Relaxed structures from a DFT study of these cases:
- a 2-atom Al cluster on 4H-SiC(0001), with one H on each top Si atom
- a single Al adatom on 4H-SiC(0001), with one H on each top Si atom
- a 3-atom Al cluster on 4H-SiC(0001), with one H on each top Si atom
- a 4-atom Al cluster on 4H-SiC(0001), with one H on each top Si atom
- a 5-atom Al cluster on 4H-SiC(0001), with one H on each top Si atom
- a 6-atom Al cluster on 4H-SiC(0001), with one H on each top Si atom

They can include metastable forms and reference structures, such as a clean host or a free molecule. Learned potentials proposed many of the starting structures, and made any amorphous part.

A slab (Al3C48H24Si48, net moment 1 μB), relaxed in rev-vdW-DF2 with the first 36 atoms held:
123
Lattice="10.6518 0 0 -5.3259 9.2248 0 0 0 29.3" pbc="T T F"
H 0 0 2
H 5.326 0 2
H 2.663 1.537 2
H 7.989 1.537 2
H 0 3.075 2
H 5.326 3.075 2
H -2.663 4.612 2
H 2.663 4.612 2
H 0 6.15 2
H 5.326 6.15 2
H -2.663 7.687 2
H 2.663 7.687 2
C 0 0 3.098
C 5.326 0 3.098
C 2.663 1.537 3.098
C 7.989 1.537 3.098
C 0 3.075 3.098
C 5.326 3.075 3.098
C -2.663 4.612 3.098
C 2.663 4.612 3.098
C 0 6.15 3.098
C 5.326 6.15 3.098
C -2.663 7.687 3.098
C 2.663 7.687 3.098
Si 3.551 0 3.729
Si 8.876 0 3.729
Si 0.888 1.537 3.729
Si 6.214 1.537 3.729
Si -1.775 3.075 3.729
Si 3.551 3.075 3.729
Si 0.888 4.612 3.729
Si 6.214 4.612 3.729
Si -1.775 6.15 3.729
Si 3.551 6.15 3.729
Si -4.438 7.687 3.729
Si 0.888 7.687 3.729
C 3.551 0 5.624
C 8.877 0 5.624
C 0.888 1.537 5.624
C 6.214 1.537 5.624
C -1.775 3.075 5.624
C 3.551 3.075 5.624
C 0.888 4.612 5.624
C 6.214 4.612 5.624
C -1.775 6.15 5.624
C 3.551 6.15 5.624
C -4.438 7.687 5.624
C 0.888 7.687 5.624
Si 0 0 6.259
Si 5.326 0 6.259
Si 2.663 1.537 6.259
Si 7.989 1.537 6.259
Si 0 3.075 6.259
Si 5.326 3.075 6.259
Si -2.663 4.612 6.259
Si 2.663 4.612 6.259
Si 0 6.149 6.259
Si 5.326 6.15 6.259
Si -2.663 7.687 6.259
Si 2.663 7.687 6.259
C 0 -0.001 8.149
C 5.326 -0.001 8.149
C 2.663 1.537 8.15
C 7.989 1.537 8.149
C 0 3.075 8.149
C 5.326 3.075 8.149
C -2.663 4.613 8.149
C 2.663 4.612 8.15
C 0 6.149 8.149
C 5.326 6.15 8.15
C -2.663 7.687 8.149
C 2.663 7.687 8.15
Si 1.775 -0.001 8.79
Si 7.102 0 8.789
Si -0.887 1.537 8.789
Si 4.438 1.537 8.788
Si 1.775 3.075 8.79
Si 7.102 3.075 8.789
Si -0.888 4.612 8.79
Si 4.438 4.613 8.789
Si -3.551 6.149 8.79
Si 1.775 6.149 8.79
Si -0.888 7.686 8.787
Si 4.439 7.687 8.79
C 1.776 -0.001 10.69
C 7.101 0 10.688
C -0.885 1.537 10.685
C 4.438 1.537 10.688
C 1.776 3.075 10.691
C 7.102 3.075 10.687
C -0.888 4.612 10.691
C 4.438 4.614 10.688
C -3.551 6.15 10.691
C 1.775 6.149 10.69
C -0.889 7.685 10.685
C 4.438 7.688 10.69
Si 0 0.001 11.313
Si 2.664 1.537 11.312
Si 7.992 1.539 11.316
Si 0 3.074 11.314
Si 5.327 3.076 11.31
Si 2.664 4.613 11.313
Si 7.988 4.611 11.315
Si 0 6.15 11.312
Si 5.326 6.15 11.313
Si -2.662 7.687 11.312
Si 2.662 7.688 11.311
Si -0.001 9.223 11.306
H -0.002 0.002 12.814
H 2.668 1.536 12.814
H 7.996 1.54 12.813
H -0.001 3.071 12.814
H 5.323 3.075 12.811
H 2.666 4.613 12.814
H 7.987 4.609 12.816
H 5.324 6.147 12.814
H 0 6.155 12.814
H -2.658 7.688 12.814
H 2.658 7.689 12.814
H -0.008 9.216 12.807
Al 5.258 1.599 15.602
Al 1.716 9.016 15.731
Al 7.473 2.076 16.723

A slab (Al3C48H24Si48, net moment 1 μB), relaxed in PBEsol with the first 36 atoms held:
123
Lattice="10.6518 0 0 -5.3259 9.2248 0 0 0 29.3" pbc="T T F"
H 0 0 2
H 5.326 0 2
H 2.663 1.537 2
H 7.989 1.537 2
H 0 3.075 2
H 5.326 3.075 2
H -2.663 4.612 2
H 2.663 4.612 2
H 0 6.15 2
H 5.326 6.15 2
H -2.663 7.687 2
H 2.663 7.687 2
C 0 0 3.098
C 5.326 0 3.098
C 2.663 1.537 3.098
C 7.989 1.537 3.098
C 0 3.075 3.098
C 5.326 3.075 3.098
C -2.663 4.612 3.098
C 2.663 4.612 3.098
C 0 6.15 3.098
C 5.326 6.15 3.098
C -2.663 7.687 3.098
C 2.663 7.687 3.098
Si 3.551 0 3.729
Si 8.876 0 3.729
Si 0.888 1.537 3.729
Si 6.214 1.537 3.729
Si -1.775 3.075 3.729
Si 3.551 3.075 3.729
Si 0.888 4.612 3.729
Si 6.214 4.612 3.729
Si -1.775 6.15 3.729
Si 3.551 6.15 3.729
Si -4.438 7.687 3.729
Si 0.888 7.687 3.729
C 3.551 0 5.617
C 8.876 0 5.618
C 0.888 1.537 5.617
C 6.214 1.538 5.618
C -1.775 3.075 5.617
C 3.551 3.075 5.618
C 0.888 4.612 5.617
C 6.213 4.612 5.617
C -1.775 6.149 5.617
C 3.55 6.15 5.617
C -4.439 7.687 5.617
C 0.888 7.687 5.617
Si 0 0 6.247
Si 5.327 0 6.247
Si 2.664 1.538 6.247
Si 7.989 1.538 6.248
Si 0.001 3.074 6.247
Si 5.326 3.075 6.248
Si -2.663 4.612 6.245
Si 2.663 4.612 6.248
Si 0.001 6.15 6.245
Si 5.325 6.149 6.246
Si -2.663 7.687 6.245
Si 2.663 7.687 6.248
C 0 0 8.132
C 5.328 0.001 8.131
C 2.664 1.538 8.132
C 7.99 1.538 8.133
C 0.001 3.074 8.131
C 5.327 3.075 8.134
C -2.663 4.611 8.13
C 2.663 4.612 8.133
C 0.002 6.149 8.13
C 5.324 6.149 8.131
C -2.663 7.688 8.13
C 2.663 7.687 8.133
Si 1.775 0.001 8.764
Si 7.103 0 8.769
Si -0.887 1.537 8.769
Si 4.439 1.537 8.77
Si 1.776 3.075 8.769
Si 7.102 3.075 8.77
Si -0.887 4.611 8.762
Si 4.438 4.612 8.769
Si 1.776 6.15 8.769
Si 7.1 6.149 8.76
Si -0.885 7.689 8.76
Si 4.439 7.687 8.769
C 1.775 0.002 10.659
C 7.104 0 10.66
C -0.886 1.537 10.662
C 4.44 1.536 10.663
C 1.776 3.074 10.662
C 7.103 3.075 10.666
C -0.886 4.61 10.652
C 4.439 4.612 10.661
C 1.778 6.149 10.665
C 7.099 6.147 10.653
C -0.884 7.689 10.655
C 4.439 7.686 10.662
Si -2.662 7.686 11.241
Si 5.33 0.001 11.284
Si 2.666 1.538 11.282
Si 7.991 1.536 11.283
Si 0.001 3.074 11.279
Si 5.325 3.075 11.284
Si -2.658 4.615 11.27
Si 2.665 4.61 11.283
Si -0.001 6.147 11.263
Si 5.325 6.149 11.283
Si 2.664 7.689 11.284
Si -5.326 9.224 11.282
H 2.662 1.523 12.787
H 7.991 1.534 12.785
H -0.007 3.091 12.784
H 5.323 3.076 12.786
H 2.664 4.609 12.785
H -2.623 4.652 12.79
H -0.043 6.138 12.79
H 5.34 6.148 12.785
H -2.67 7.673 12.773
H 2.663 7.691 12.786
H -5.316 9.223 12.786
H -0.004 9.21 12.787
Al -1.276 5.633 14.837
Al -2.386 8 14.903
Al -1.691 6.808 16.998

A slab (Al3C48H24Si48, net moment 1 μB), relaxed in rev-vdW-DF2 with the first 36 atoms held:
123
Lattice="10.6518 0 0 -5.3259 9.2248 0 0 0 29.3" pbc="T T F"
H 0 0 2
H 5.326 0 2
H 2.663 1.537 2
H 7.989 1.537 2
H 0 3.075 2
H 5.326 3.075 2
H -2.663 4.612 2
H 2.663 4.612 2
H 0 6.15 2
H 5.326 6.15 2
H -2.663 7.687 2
H 2.663 7.687 2
C 0 0 3.098
C 5.326 0 3.098
C 2.663 1.537 3.098
C 7.989 1.537 3.098
C 0 3.075 3.098
C 5.326 3.075 3.098
C -2.663 4.612 3.098
C 2.663 4.612 3.098
C 0 6.15 3.098
C 5.326 6.15 3.098
C -2.663 7.687 3.098
C 2.663 7.687 3.098
Si 3.551 0 3.729
Si 8.876 0 3.729
Si 0.888 1.537 3.729
Si 6.214 1.537 3.729
Si -1.775 3.075 3.729
Si 3.551 3.075 3.729
Si 0.888 4.612 3.729
Si 6.214 4.612 3.729
Si -1.775 6.15 3.729
Si 3.551 6.15 3.729
Si -4.438 7.687 3.729
Si 0.888 7.687 3.729
C 3.551 0 5.624
C 8.877 0 5.624
C 0.888 1.537 5.624
C 6.214 1.537 5.624
C -1.775 3.074 5.624
C 3.551 3.075 5.624
C 0.888 4.612 5.624
C 6.214 4.612 5.624
C -1.775 6.149 5.624
C 3.551 6.149 5.624
C -4.438 7.687 5.624
C 0.888 7.687 5.624
Si 0 0 6.26
Si 5.327 0 6.259
Si 2.664 1.537 6.26
Si 7.989 1.537 6.26
Si 0.001 3.074 6.26
Si 5.326 3.075 6.26
Si -2.663 4.612 6.259
Si 2.663 4.612 6.26
Si 0.001 6.149 6.259
Si 5.326 6.149 6.259
Si -2.663 7.687 6.259
Si 2.664 7.687 6.26
C 5.327 0 8.15
C -2.663 4.612 8.149
C 0.001 6.149 8.149
C 5.325 6.149 8.149
C -2.663 7.687 8.149
C 2.664 7.687 8.15
C 0 -0.001 8.15
C 2.664 1.537 8.15
C 7.99 1.537 8.151
C 0.001 3.074 8.15
C 5.326 3.075 8.151
C 2.664 4.611 8.15
Si 1.775 0 8.789
Si 7.102 0 8.791
Si -0.887 1.537 8.792
Si 4.439 1.537 8.792
Si 1.776 3.075 8.792
Si 7.101 3.074 8.791
Si -0.887 4.612 8.789
Si 4.439 4.612 8.793
Si 1.777 6.149 8.79
Si 7.101 6.149 8.787
Si -0.887 7.687 8.787
Si 4.439 7.687 8.792
C 1.776 0.001 10.689
C 7.103 0 10.691
C -0.887 1.537 10.692
C 4.44 1.537 10.692
C 1.777 3.075 10.691
C 7.102 3.075 10.691
C -0.886 4.612 10.688
C 4.439 4.612 10.692
C 1.778 6.15 10.689
C 7.101 6.149 10.686
C -0.886 7.688 10.686
C 4.439 7.687 10.692
Si 0.001 -0.001 11.317
Si 5.329 0 11.314
Si 2.664 1.537 11.316
Si 7.99 1.537 11.317
Si 0.001 3.075 11.315
Si 5.327 3.075 11.318
Si -2.662 4.613 11.31
Si 2.664 4.612 11.317
Si 0.003 6.15 11.305
Si 5.327 6.15 11.318
Si -2.662 7.686 11.3
Si 2.664 7.687 11.318
H 0.005 0 12.818
H 2.663 1.534 12.817
H 7.989 1.539 12.818
H 0 3.08 12.817
H 5.328 3.074 12.818
H -2.657 4.621 12.814
H 2.661 4.613 12.818
H 5.333 6.15 12.818
H 0.001 6.152 12.81
H -2.664 7.684 12.807
H 2.661 7.686 12.818
H -0.002 9.216 12.816
Al -1.213 5.51 15.371
Al -1.751 8.028 15.372
Al -1.406 6.787 17.536

A slab (Al4C48H24Si48, net moment 2 μB), relaxed in r2SCAN+rVV10 with the first 36 atoms held:
124
Lattice="10.6518 0 0 -5.3259 9.2248 0 0 0 29.3" pbc="T T F"
H 0 0 2
H 5.326 0 2
H 2.663 1.537 2
H 7.989 1.537 2
H 0 3.075 2
H 5.326 3.075 2
H -2.663 4.612 2
H 2.663 4.612 2
H 0 6.15 2
H 5.326 6.15 2
H -2.663 7.687 2
H 2.663 7.687 2
C 0 0 3.098
C 5.326 0 3.098
C 2.663 1.537 3.098
C 7.989 1.537 3.098
C 0 3.075 3.098
C 5.326 3.075 3.098
C -2.663 4.612 3.098
C 2.663 4.612 3.098
C 0 6.15 3.098
C 5.326 6.15 3.098
C -2.663 7.687 3.098
C 2.663 7.687 3.098
Si 3.551 0 3.729
Si 8.876 0 3.729
Si 0.888 1.537 3.729
Si 6.214 1.537 3.729
Si -1.775 3.075 3.729
Si 3.551 3.075 3.729
Si 0.888 4.612 3.729
Si 6.214 4.612 3.729
Si -1.775 6.15 3.729
Si 3.551 6.15 3.729
Si -4.438 7.687 3.729
Si 0.888 7.687 3.729
C 8.877 0 5.617
C 0.888 1.537 5.617
C 6.214 1.537 5.616
C -1.775 3.075 5.617
C 3.55 3.075 5.617
C 0.887 4.612 5.617
C 6.213 4.611 5.617
C -1.775 6.148 5.617
C 3.55 6.149 5.617
C -4.438 7.686 5.617
C 0.888 7.687 5.617
C -1.774 9.223 5.617
Si 2.664 1.536 6.245
Si 7.988 1.536 6.245
Si 0 3.074 6.246
Si 5.325 3.072 6.245
Si 2.662 4.611 6.246
Si 7.988 4.611 6.245
Si 0 6.149 6.247
Si 5.325 6.148 6.244
Si -2.663 7.685 6.245
Si 2.663 7.687 6.245
Si -5.326 9.223 6.244
Si 0 9.223 6.247
C 2.663 1.535 8.129
C 7.988 1.536 8.129
C 0 3.073 8.129
C 5.324 3.073 8.128
C 2.661 4.611 8.129
C 7.989 4.61 8.128
C -0.001 6.147 8.13
C 5.324 6.147 8.128
C -2.663 7.684 8.128
C 2.662 7.686 8.128
C -5.326 9.223 8.128
C 0 9.222 8.131
Si 4.438 1.535 8.766
Si 9.763 1.535 8.763
Si 1.775 3.071 8.766
Si 7.099 3.072 8.765
Si -0.889 4.609 8.767
Si 4.436 4.609 8.763
Si 1.774 6.147 8.765
Si 7.1 6.146 8.762
Si -0.888 7.685 8.765
Si 4.437 7.685 8.76
Si -3.55 9.222 8.762
Si 1.775 9.223 8.765
C 7.1 -0.001 10.658
C -0.888 1.537 10.654
C 4.438 1.536 10.658
C 1.774 3.074 10.658
C 7.101 3.073 10.656
C -0.887 4.611 10.659
C 4.436 4.609 10.654
C -3.549 6.146 10.654
C 1.773 6.147 10.658
C -0.888 7.685 10.658
C 4.438 7.684 10.655
C -3.549 9.223 10.654
Si 0.001 0.001 11.26
Si 2.662 1.537 11.276
Si 7.989 1.537 11.276
Si 0 3.073 11.277
Si 5.327 3.074 11.274
Si -2.662 4.609 11.278
Si 2.662 4.611 11.278
Si -0.001 6.148 11.279
Si 5.327 6.145 11.26
Si -2.665 7.685 11.267
Si 2.663 7.686 11.265
Si -0.001 9.224 11.277
H 0.008 0.009 12.76
H 2.657 1.532 12.767
H 7.993 1.536 12.767
H -0.002 3.065 12.768
H 5.325 3.082 12.765
H 2.666 4.612 12.769
H 7.986 4.613 12.768
H 5.334 6.137 12.761
H 0.001 6.151 12.77
H -2.676 7.686 12.767
H 2.671 7.685 12.767
H 0 9.221 12.768
Al -0.239 0.51 15.296
Al 5.217 5.637 15.281
Al 3.565 7.637 15.259
Al -3.915 7.735 15.285

A slab (Al4C48H24Si48), relaxed in r2SCAN+rVV10 with the first 36 atoms held:
124
Lattice="10.6518 0 0 -5.3259 9.2248 0 0 0 29.3" pbc="T T F"
H 0 0 2
H 5.326 0 2
H 2.663 1.537 2
H 7.989 1.537 2
H 0 3.075 2
H 5.326 3.075 2
H -2.663 4.612 2
H 2.663 4.612 2
H 0 6.15 2
H 5.326 6.15 2
H -2.663 7.687 2
H 2.663 7.687 2
C 0 0 3.098
C 5.326 0 3.098
C 2.663 1.537 3.098
C 7.989 1.537 3.098
C 0 3.075 3.098
C 5.326 3.075 3.098
C -2.663 4.612 3.098
C 2.663 4.612 3.098
C 0 6.15 3.098
C 5.326 6.15 3.098
C -2.663 7.687 3.098
C 2.663 7.687 3.098
Si 3.551 0 3.729
Si 8.876 0 3.729
Si 0.888 1.537 3.729
Si 6.214 1.537 3.729
Si -1.775 3.075 3.729
Si 3.551 3.075 3.729
Si 0.888 4.612 3.729
Si 6.214 4.612 3.729
Si -1.775 6.15 3.729
Si 3.551 6.15 3.729
Si -4.438 7.687 3.729
Si 0.888 7.687 3.729
C 3.551 0 5.616
C 0.888 1.537 5.617
C 6.214 1.537 5.617
C -1.776 3.074 5.616
C 3.551 3.075 5.617
C 0.887 4.612 5.616
C 6.214 4.612 5.617
C -1.776 6.149 5.617
C 3.551 6.149 5.617
C -4.438 7.687 5.617
C 0.888 7.687 5.617
C 3.551 9.224 5.617
Si 2.663 1.536 6.245
Si 7.989 1.536 6.245
Si -0.001 3.074 6.245
Si 5.326 3.073 6.245
Si -2.663 4.611 6.245
Si 2.662 4.611 6.245
Si 0 6.148 6.245
Si 5.326 6.148 6.244
Si -2.663 7.687 6.245
Si 2.662 7.686 6.245
Si -0.001 9.224 6.245
Si 5.325 9.224 6.245
C 2.663 1.535 8.127
C 7.988 1.536 8.128
C -0.002 3.073 8.127
C 5.326 3.073 8.129
C 2.662 4.61 8.128
C 7.988 4.61 8.128
C -0.001 6.148 8.128
C 5.325 6.148 8.13
C -2.663 7.686 8.128
C 2.662 7.685 8.129
C -0.001 9.224 8.127
C 5.325 9.223 8.129
Si 4.437 1.534 8.764
Si 9.763 1.535 8.764
Si 1.773 3.071 8.762
Si 7.101 3.071 8.765
Si -0.888 4.61 8.764
Si 4.435 4.606 8.758
Si -3.547 6.148 8.758
Si 1.773 6.147 8.765
Si -0.887 7.685 8.763
Si 4.435 7.687 8.759
Si -3.551 9.223 8.764
Si 1.773 9.223 8.763
C 1.773 3.07 10.649
C 7.1 0 10.652
C 4.437 1.536 10.656
C 9.763 1.535 10.656
C 7.101 3.073 10.656
C -0.888 4.611 10.655
C 4.435 4.607 10.656
C -3.547 6.148 10.655
C 1.775 6.147 10.656
C -0.886 7.685 10.651
C 4.436 7.688 10.66
C -3.551 9.223 10.655
Si 5.326 6.147 11.2
Si 0.003 0.003 11.279
Si 2.662 1.537 11.274
Si 7.988 1.535 11.276
Si 0 3.073 11.274
Si 5.328 3.069 11.276
Si -2.66 4.607 11.278
Si 2.654 4.607 11.277
Si -0.001 6.149 11.275
Si -2.657 7.692 11.277
Si 2.655 7.688 11.278
Si 0 9.223 11.273
H 5.352 6.131 12.745
H 2.66 1.538 12.764
H 7.986 1.534 12.764
H 0.004 3.074 12.763
H 5.324 3.084 12.767
H 2.659 4.596 12.765
H 7.983 4.616 12.767
H -0.001 6.15 12.765
H -2.659 7.684 12.765
H 2.66 7.698 12.766
H 0 9.22 12.762
H 5.324 9.217 12.769
Al 5.24 6.285 14.592
Al 3.023 6.101 15.79
Al -3.513 7.117 16.011
Al 4.953 6.807 17.251

A slab (Al4C48H24Si48), relaxed in r2SCAN+rVV10 with the first 36 atoms held:
124
Lattice="10.6518 0 0 -5.3259 9.2248 0 0 0 29.3" pbc="T T F"
H 0 0 2
H 5.326 0 2
H 2.663 1.537 2
H 7.989 1.537 2
H 0 3.075 2
H 5.326 3.075 2
H -2.663 4.612 2
H 2.663 4.612 2
H 0 6.15 2
H 5.326 6.15 2
H -2.663 7.687 2
H 2.663 7.687 2
C 0 0 3.098
C 5.326 0 3.098
C 2.663 1.537 3.098
C 7.989 1.537 3.098
C 0 3.075 3.098
C 5.326 3.075 3.098
C -2.663 4.612 3.098
C 2.663 4.612 3.098
C 0 6.15 3.098
C 5.326 6.15 3.098
C -2.663 7.687 3.098
C 2.663 7.687 3.098
Si 3.551 0 3.729
Si 8.876 0 3.729
Si 0.888 1.537 3.729
Si 6.214 1.537 3.729
Si -1.775 3.075 3.729
Si 3.551 3.075 3.729
Si 0.888 4.612 3.729
Si 6.214 4.612 3.729
Si -1.775 6.15 3.729
Si 3.551 6.15 3.729
Si -4.438 7.687 3.729
Si 0.888 7.687 3.729
C 3.551 -0.001 5.616
C 8.877 -0.001 5.616
C 0.888 1.537 5.616
C 6.214 1.537 5.617
C -1.775 3.075 5.616
C 3.551 3.074 5.617
C 0.888 4.612 5.617
C 6.214 4.612 5.617
C -1.775 6.149 5.616
C 3.551 6.149 5.617
C -4.438 7.686 5.617
C 0.888 7.687 5.616
Si 2.663 1.536 6.244
Si 7.989 1.536 6.245
Si 0 3.073 6.245
Si 5.326 3.074 6.245
Si -2.663 4.611 6.244
Si 2.663 4.611 6.245
Si -0.001 6.149 6.245
Si 5.326 6.148 6.245
Si -2.663 7.686 6.245
Si 2.663 7.686 6.244
Si 0 9.224 6.245
Si 5.326 9.223 6.245
C 2.663 1.534 8.127
C 7.989 1.536 8.127
C -0.001 3.073 8.128
C 5.326 3.073 8.129
C -2.663 4.611 8.127
C 2.662 4.611 8.129
C -0.001 6.148 8.128
C 5.326 6.148 8.129
C -2.663 7.685 8.127
C 2.663 7.686 8.127
C -0.001 9.223 8.127
C 5.325 9.223 8.127
Si 4.438 1.535 8.763
Si 9.763 1.534 8.764
Si 1.774 3.07 8.759
Si 7.102 3.073 8.762
Si -0.889 4.61 8.764
Si 4.439 4.61 8.762
Si 1.773 6.15 8.759
Si 7.101 6.147 8.763
Si -0.889 7.685 8.764
Si 4.438 7.685 8.763
Si -3.552 9.221 8.762
Si 1.774 9.224 8.762
C 7.1 0 10.652
C -0.887 1.535 10.656
C 4.438 1.535 10.653
C 1.774 3.07 10.653
C 7.104 3.074 10.65
C -0.888 4.611 10.656
C 4.44 4.611 10.661
C -3.549 6.148 10.652
C 1.774 6.152 10.653
C -0.887 7.686 10.656
C 4.438 7.686 10.653
C -3.552 9.221 10.652
Si 2.66 4.611 11.232
Si 5.326 0 11.272
Si 2.664 1.531 11.272
Si 7.988 1.537 11.271
Si -0.002 3.074 11.273
Si 5.332 3.069 11.274
Si 7.988 4.611 11.274
Si -0.002 6.149 11.274
Si 5.331 6.153 11.276
Si -2.663 7.685 11.272
Si 2.664 7.691 11.271
Si -5.325 9.222 11.272
H 5.327 0.003 12.763
H 2.659 1.531 12.761
H 7.985 1.536 12.761
H 0.008 3.076 12.763
H 5.34 3.068 12.763
H 2.628 4.61 12.764
H 7.986 4.61 12.762
H 0.007 6.146 12.764
H 5.335 6.154 12.764
H -2.666 7.686 12.762
H 2.66 7.69 12.761
H 5.326 9.218 12.762
Al 2.951 4.528 14.822
Al 4.215 2.538 15.72
Al 3.803 6.738 15.745
Al 4.809 4.721 16.879

A slab (Al4C48H24Si48), relaxed in r2SCAN+rVV10 with the first 36 atoms held:
124
Lattice="10.6518 0 0 -5.3259 9.2248 0 0 0 29.3" pbc="T T F"
H 0 0 2
H 5.326 0 2
H 2.663 1.537 2
H 7.989 1.537 2
H 0 3.075 2
H 5.326 3.075 2
H -2.663 4.612 2
H 2.663 4.612 2
H 0 6.15 2
H 5.326 6.15 2
H -2.663 7.687 2
H 2.663 7.687 2
C 0 0 3.098
C 5.326 0 3.098
C 2.663 1.537 3.098
C 7.989 1.537 3.098
C 0 3.075 3.098
C 5.326 3.075 3.098
C -2.663 4.612 3.098
C 2.663 4.612 3.098
C 0 6.15 3.098
C 5.326 6.15 3.098
C -2.663 7.687 3.098
C 2.663 7.687 3.098
Si 3.551 0 3.729
Si 8.876 0 3.729
Si 0.888 1.537 3.729
Si 6.214 1.537 3.729
Si -1.775 3.075 3.729
Si 3.551 3.075 3.729
Si 0.888 4.612 3.729
Si 6.214 4.612 3.729
Si -1.775 6.15 3.729
Si 3.551 6.15 3.729
Si -4.438 7.687 3.729
Si 0.888 7.687 3.729
C 3.551 0 5.616
C 8.877 0 5.617
C 0.888 1.538 5.617
C 6.214 1.537 5.617
C -1.775 3.074 5.617
C 3.551 3.075 5.617
C 0.888 4.612 5.616
C 6.214 4.612 5.617
C -1.775 6.15 5.617
C 3.551 6.15 5.616
C -4.438 7.687 5.616
C 0.888 7.687 5.617
Si 0 0 6.245
Si 5.326 -0.001 6.246
Si 2.663 1.537 6.246
Si 7.989 1.537 6.246
Si 0 3.075 6.246
Si 5.326 3.074 6.245
Si -2.662 4.612 6.245
Si 2.663 4.612 6.245
Si 0 6.149 6.245
Si 5.326 6.15 6.245
Si -2.663 7.687 6.245
Si 2.663 7.687 6.245
C 0 0 8.128
C 5.326 0 8.13
C 2.664 1.537 8.129
C 7.989 1.537 8.131
C 0 3.074 8.129
C 5.326 3.075 8.131
C -2.663 4.612 8.13
C 2.664 4.613 8.128
C 0 6.148 8.128
C 5.326 6.15 8.129
C -2.664 7.688 8.128
C 2.663 7.687 8.128
Si 1.775 0 8.765
Si -0.886 1.537 8.765
Si 4.438 1.535 8.766
Si 1.777 3.075 8.763
Si 7.101 3.075 8.761
Si -0.886 4.612 8.766
Si 4.437 4.613 8.762
Si 1.775 6.149 8.765
Si -3.55 6.151 8.762
Si -0.889 7.685 8.763
Si 4.437 7.689 8.763
Si 1.774 9.222 8.765
C -0.891 7.683 10.65
C 1.774 0 10.654
C 7.098 -0.001 10.66
C -0.887 1.539 10.66
C 4.439 1.535 10.662
C 1.781 3.075 10.65
C 7.1 3.077 10.66
C -0.886 4.611 10.661
C 4.438 4.613 10.657
C -3.551 6.151 10.657
C 1.775 6.15 10.654
C 4.436 7.691 10.654
Si 7.988 1.538 11.245
Si 2.659 1.538 11.279
Si 0.01 3.075 11.279
Si 5.323 3.074 11.254
Si -2.661 4.615 11.255
Si 2.66 4.613 11.28
Si 0.001 6.153 11.279
Si 5.323 6.154 11.26
Si -2.662 7.691 11.28
Si 2.663 7.685 11.28
Si -5.324 9.223 11.28
Si -0.005 9.216 11.281
H 2.659 1.538 12.768
H 7.991 1.538 12.771
H 0.021 3.078 12.769
H 5.315 3.128 12.786
H 2.662 4.612 12.768
H 7.948 4.648 12.789
H 5.334 6.139 12.771
H 0.003 6.153 12.768
H -2.664 7.691 12.768
H 2.665 7.686 12.769
H -0.012 9.208 12.77
H 5.326 9.222 12.769
Al 7.894 1.636 14.745
Al 5.349 2.421 14.694
Al -2.068 4.207 14.691
Al 6.07 4.94 14.747

A slab (Al4C48H24Si48), relaxed in r2SCAN+rVV10 with the first 36 atoms held:
124
Lattice="10.6518 0 0 -5.3259 9.2248 0 0 0 29.3" pbc="T T F"
H 0 0 2
H 5.326 0 2
H 2.663 1.537 2
H 7.989 1.537 2
H 0 3.075 2
H 5.326 3.075 2
H -2.663 4.612 2
H 2.663 4.612 2
H 0 6.15 2
H 5.326 6.15 2
H -2.663 7.687 2
H 2.663 7.687 2
C 0 0 3.098
C 5.326 0 3.098
C 2.663 1.537 3.098
C 7.989 1.537 3.098
C 0 3.075 3.098
C 5.326 3.075 3.098
C -2.663 4.612 3.098
C 2.663 4.612 3.098
C 0 6.15 3.098
C 5.326 6.15 3.098
C -2.663 7.687 3.098
C 2.663 7.687 3.098
Si 3.551 0 3.729
Si 8.876 0 3.729
Si 0.888 1.537 3.729
Si 6.214 1.537 3.729
Si -1.775 3.075 3.729
Si 3.551 3.075 3.729
Si 0.888 4.612 3.729
Si 6.214 4.612 3.729
Si -1.775 6.15 3.729
Si 3.551 6.15 3.729
Si -4.438 7.687 3.729
Si 0.888 7.687 3.729
C 3.551 0 5.617
C 8.877 0 5.617
C 0.888 1.537 5.617
C 6.214 1.537 5.617
C -1.775 3.075 5.617
C 3.551 3.075 5.617
C 0.888 4.612 5.617
C 6.214 4.613 5.616
C 3.551 6.15 5.617
C -1.775 6.15 5.616
C -4.438 7.687 5.617
C 0.888 7.687 5.617
Si 0 0 6.246
Si 5.327 -0.001 6.246
Si 2.663 1.537 6.246
Si 7.989 1.537 6.245
Si 0.001 3.075 6.245
Si 5.326 3.075 6.245
Si -2.663 4.613 6.245
Si 2.663 4.612 6.245
Si 0 6.15 6.245
Si 5.326 6.15 6.245
Si -2.663 7.688 6.245
Si 2.663 7.687 6.246
C 0 0 8.132
C 5.327 -0.001 8.128
C 2.664 1.537 8.13
C 7.989 1.537 8.131
C 0.001 3.075 8.131
C 5.326 3.076 8.128
C -2.663 4.613 8.129
C 2.663 4.611 8.128
C -0.001 6.15 8.128
C 5.325 6.15 8.128
C -2.663 7.688 8.128
C 2.663 7.687 8.13
Si 1.778 0 8.765
Si -0.888 1.538 8.762
Si 4.441 1.538 8.764
Si 1.778 3.075 8.765
Si 7.1 3.076 8.762
Si -0.888 4.614 8.762
Si 4.438 4.613 8.765
Si 1.774 6.148 8.763
Si -3.552 6.152 8.762
Si -0.888 7.688 8.765
Si 4.437 7.686 8.765
Si 1.775 9.223 8.765
C 1.777 0.001 10.66
C -0.889 1.541 10.663
C 4.442 1.538 10.65
C 1.778 3.074 10.661
C 7.099 3.078 10.656
C -0.889 4.615 10.656
C 4.438 4.614 10.654
C 1.773 6.146 10.65
C -3.553 6.155 10.653
C -0.889 7.688 10.654
C 4.436 7.686 10.661
C 1.775 9.222 10.661
Si 0 0.001 11.247
Si 5.322 0 11.279
Si 2.672 1.537 11.281
Si 7.983 1.538 11.252
Si 0.003 3.08 11.253
Si 5.321 3.076 11.28
Si -2.666 4.618 11.257
Si 2.665 4.616 11.279
Si 5.326 6.147 11.281
Si 0.002 6.155 11.28
Si -2.661 7.686 11.281
Si 2.658 7.679 11.281
H 5.322 0 12.768
H 2.682 1.538 12.77
H 7.968 1.593 12.784
H -0.034 3.119 12.785
H 5.323 3.076 12.768
H -2.658 4.604 12.77
H 2.665 4.617 12.768
H 5.333 6.144 12.771
H 0.001 6.154 12.768
H -2.663 7.682 12.77
H 2.651 7.669 12.77
H -5.318 9.217 12.773
Al 7.998 0.904 14.69
Al 0.539 2.735 14.698
Al 8.667 3.436 14.738
Al 10.551 0.152 14.756
